Relaxed structures: HfAuAl

One point defect at a time was put into HfAuAl: Al vacancy; Au vacancy; Al-on-Au antisite. The perfect cell has 36 atoms. Its lattice was held, and the atoms relaxed.

A neutral Al vacancy in HfAuAl (P-6m2), 36-atom cell, relaxed in r2SCAN (VASP):
{"group": "P-6m2", "cell": {"a": 8.847, "c": 9.494}, "sites": [["Al", "2g", 0, 0, 0.3538], ["Al", "3j", 0.5014, 0.0028, 0], ["Al", "6n", 0.5002, 0.0003, 0.3337], ["Au", "1c", "1/3", "2/3", 0], ["Au", "2h", "1/3", "2/3", 0.3259], ["Au", "3j", 0.3156, 0.1578, 0], ["Au", "6n", 0.3302, 0.1651, 0.3263], ["Hf", "1f", "2/3", "1/3", 0.5], ["Hf", "2i", "2/3", "1/3", 0.1682], ["Hf", "3k", 0.1703, 0.3406, 0.5], ["Hf", "6n", 0.1652, 0.3303, 0.1637]]}

A neutral Al vacancy in HfAuAl (P-6m2), 36-atom cell, relaxed in PBEsol (VASP):
{"group": "P-6m2", "cell": {"a": 8.825, "c": 9.398}, "sites": [["Al", "2g", 0, 0, 0.3533], ["Al", "3j", 0.5008, 0.0016, 0], ["Al", "6n", 0.0003, 0.5001, 0.3327], ["Au", "1c", "1/3", "2/3", 0], ["Au", "2h", "1/3", "2/3", 0.3196], ["Au", "3j", 0.3177, 0.1589, 0], ["Au", "6n", 0.3313, 0.1656, 0.3296], ["Hf", "1f", "2/3", "1/3", 0.5], ["Hf", "2i", "2/3", "1/3", 0.1675], ["Hf", "3k", 0.1716, 0.3433, 0.5], ["Hf", "6n", 0.163, 0.326, 0.1634]]}

A neutral Au vacancy in HfAuAl (P-6m2), 36-atom cell, relaxed in r2SCAN (VASP):
{"group": "P-6m2", "cell": {"a": 8.847, "c": 9.494}, "sites": [["Al", "1e", "2/3", "1/3", 0], ["Al", "2i", "2/3", "1/3", 0.3253], ["Al", "3j", 0.1595, 0.319, 0], ["Al", "6n", 0.1654, 0.3309, 0.3312], ["Au", "2g", 0, 0, 0.3446], ["Au", "3j", 0.0029, 0.5014, 0], ["Au", "6n", 0.0015, 0.5008, 0.3297], ["Hf", "1d", "1/3", "2/3", 0.5], ["Hf", "2h", "1/3", "2/3", 0.1645], ["Hf", "3k", 0.3419, 0.171, 0.5], ["Hf", "6n", 0.3238, 0.1619, 0.1651]]}

A neutral Au vacancy in HfAuAl (P-6m2), 36-atom cell, relaxed in PBEsol (VASP):
{"group": "P-6m2", "cell": {"a": 8.825, "c": 9.398}, "sites": [["Al", "1e", "2/3", "1/3", 0], ["Al", "2i", "2/3", "1/3", 0.3252], ["Al", "3j", 0.1586, 0.3172, 0], ["Al", "6n", 0.1653, 0.3307, 0.3308], ["Au", "2g", 0, 0, 0.345], ["Au", "3j", 0.0032, 0.5016, 0], ["Au", "6n", 0.0017, 0.5008, 0.3303], ["Hf", "1d", "1/3", "2/3", 0.5], ["Hf", "2h", "1/3", "2/3", 0.1642], ["Hf", "3k", 0.3417, 0.1709, 0.5], ["Hf", "6n", 0.3253, 0.1626, 0.1652]]}

A neutral Al-on-Au antisite in HfAuAl (P-6m2), 36-atom cell, relaxed in r2SCAN (VASP):
{"group": "P-6m2", "cell": {"a": 8.847, "c": 9.494}, "sites": [["Al", "1a", 0, 0, 0], ["Al", "1e", "2/3", "1/3", 0], ["Al", "2i", "2/3", "1/3", 0.336], ["Al", "3j", 0.1686, 0.3372, 0], ["Al", "6n", 0.1664, 0.3328, 0.3348], ["Au", "2g", 0, 0, 0.3153], ["Au", "3j", 0.5007, 0.0014, 0], ["Au", "6n", 0.0001, 0.5001, 0.3318], ["Hf", "1d", "1/3", "2/3", 0.5], ["Hf", "2h", "1/3", "2/3", 0.169], ["Hf", "3k", 0.3267, 0.1633, 0.5], ["Hf", "6n", 0.3312, 0.1656, 0.1663]]}

A neutral Al-on-Au antisite in HfAuAl (P-6m2), 36-atom cell, relaxed in PBEsol (VASP):
{"group": "P-6m2", "cell": {"a": 8.825, "c": 9.398}, "sites": [["Al", "1a", 0, 0, 0], ["Al", "1e", "2/3", "1/3", 0], ["Al", "2i", "2/3", "1/3", 0.3346], ["Al", "3j", 0.1685, 0.3369, 0], ["Al", "6n", 0.1662, 0.3324, 0.3351], ["Au", "2g", 0, 0, 0.3209], ["Au", "3j", 0.5006, 0.0012, 0], ["Au", "6n", 0.0003, 0.5001, 0.3314], ["Hf", "1d", "1/3", "2/3", 0.5], ["Hf", "2h", "1/3", "2/3", 0.1688], ["Hf", "3k", 0.3299, 0.165, 0.5], ["Hf", "6n", 0.3314, 0.1657, 0.1664]]}
